Relaxed crystal structures

LaEu2Pd4As4 (Pmmm), relaxed in r2SCAN:
{"group": "Pmmm", "cell": {"a": 4.164, "b": 4.344, "c": 12.749}, "sites": [["La", "1a", 0, 0, 0], ["Eu", "2r", 0, 0.5, 0.3015], ["Pd", "1c", 0, 0, 0.5], ["Pd", "1h", 0.5, 0.5, 0.5], ["Pd", "2s", 0.5, 0, 0.1885], ["As", "2s", 0.5, 0, 0.3828], ["As", "2t", 0.5, 0.5, 0.1016]]}

BaRhPdAs2 (I-4m2), relaxed in r2SCAN:
{"group": "I-4m2", "cell": {"a": 4.267, "c": 12.206}, "sites": [["Ba", "2a", 0, 0, 0], ["Pd", "2c", 0, 0.5, 0.25], ["Rh", "2d", 0, 0.5, 0.75], ["As", "4e", 0, 0, 0.3528]]}

SrRhPdAs2 (I-4m2), relaxed in r2SCAN:
{"group": "I-4m2", "cell": {"a": 4.339, "c": 10.478}, "sites": [["Sr", "2a", 0, 0, 0], ["Pd", "2c", 0, 0.5, 0.25], ["Rh", "2d", 0, 0.5, 0.75], ["As", "4e", 0, 0, 0.3689]]}

LaPd5As3 (Cmcm), relaxed in r2SCAN:
{"group": "Cmcm", "cell": {"a": 3.964, "b": 13.142, "c": 12.614}, "sites": [["La", "4c", 0, 0.1471, 0.25], ["Pd", "4a", 0, 0, 0], ["Pd", "8f", 0, 0.4372, 0.1436], ["Pd", "8f", 0, 0.7941, 0.0704], ["As", "8f", 0, 0.6134, 0.0523], ["As", "4c", 0, 0.8715, 0.25]]}

BaPd4PtAs3 (Cmcm), relaxed in r2SCAN:
{"group": "Cmcm", "cell": {"a": 3.952, "b": 13.137, "c": 13.176}, "sites": [["Ba", "4c", 0, 0.15, 0.25], ["Pt", "4a", 0, 0, 0], ["Pd", "8f", 0, 0.4392, 0.1467], ["Pd", "8f", 0, 0.795, 0.0706], ["As", "8f", 0, 0.614, 0.041], ["As", "4c", 0, 0.8717, 0.25]]}

BaRhPd4As3 (Cmcm), relaxed in r2SCAN:
{"group": "Cmcm", "cell": {"a": 3.92, "b": 13.039, "c": 13.144}, "sites": [["Ba", "4c", 0, 0.153, 0.25], ["Rh", "4a", 0, 0, 0], ["Pd", "8f", 0, 0.4446, 0.1463], ["Pd", "8f", 0, 0.7954, 0.0708], ["As", "8f", 0, 0.6133, 0.0389], ["As", "4c", 0, 0.8773, 0.25]]}

SrRhPd4As3 (Cmcm), relaxed in r2SCAN:
{"group": "Cmcm", "cell": {"a": 3.876, "b": 12.95, "c": 13.081}, "sites": [["Sr", "4c", 0, 0.1504, 0.25], ["Rh", "4a", 0, 0, 0], ["Pd", "8f", 0, 0.4472, 0.1467], ["Pd", "8f", 0, 0.7944, 0.0748], ["As", "8f", 0, 0.6134, 0.0422], ["As", "4c", 0, 0.8777, 0.25]]}

CsRhPd4As3 (Cmcm), relaxed in r2SCAN:
{"group": "Cmcm", "cell": {"a": 3.853, "b": 13.375, "c": 13.474}, "sites": [["Cs", "4c", 0, 0.1536, 0.25], ["Rh", "4a", 0, 0, 0], ["Pd", "8f", 0, 0.4393, 0.1457], ["Pd", "8f", 0, 0.7974, 0.0635], ["As", "8f", 0, 0.6153, 0.0326], ["As", "4c", 0, 0.8795, 0.25]]}

KNiPd4As3 (Cmcm), relaxed in r2SCAN:
{"group": "Cmcm", "cell": {"a": 3.768, "b": 12.932, "c": 13.195}, "sites": [["K", "4c", 0, 0.1548, 0.25], ["Ni", "4a", 0, 0, 0], ["Pd", "8f", 0, 0.4473, 0.1445], ["Pd", "8f", 0, 0.8001, 0.0666], ["As", "8f", 0, 0.6127, 0.0399], ["As", "4c", 0, 0.8773, 0.25]]}

CsNiPd4As3 (Cmcm), relaxed in r2SCAN:
{"group": "Cmcm", "cell": {"a": 3.808, "b": 13.159, "c": 13.471}, "sites": [["Cs", "4c", 0, 0.157, 0.25], ["Ni", "4a", 0, 0, 0], ["Pd", "8f", 0, 0.4431, 0.1445], ["Pd", "8f", 0, 0.802, 0.0601], ["As", "8f", 0, 0.6117, 0.0347], ["As", "4c", 0, 0.8797, 0.25]]}

BaRhPd4As3 (Cmcm), relaxed in PBE:
{"group": "Cmcm", "cell": {"a": 3.956, "b": 13.116, "c": 13.24}, "sites": [["Ba", "4c", 0, 0.1523, 0.25], ["Rh", "4a", 0, 0, 0], ["Pd", "8f", 0, 0.4442, 0.1463], ["Pd", "8f", 0, 0.7955, 0.0707], ["As", "8f", 0, 0.613, 0.039], ["As", "4c", 0, 0.8771, 0.25]]}
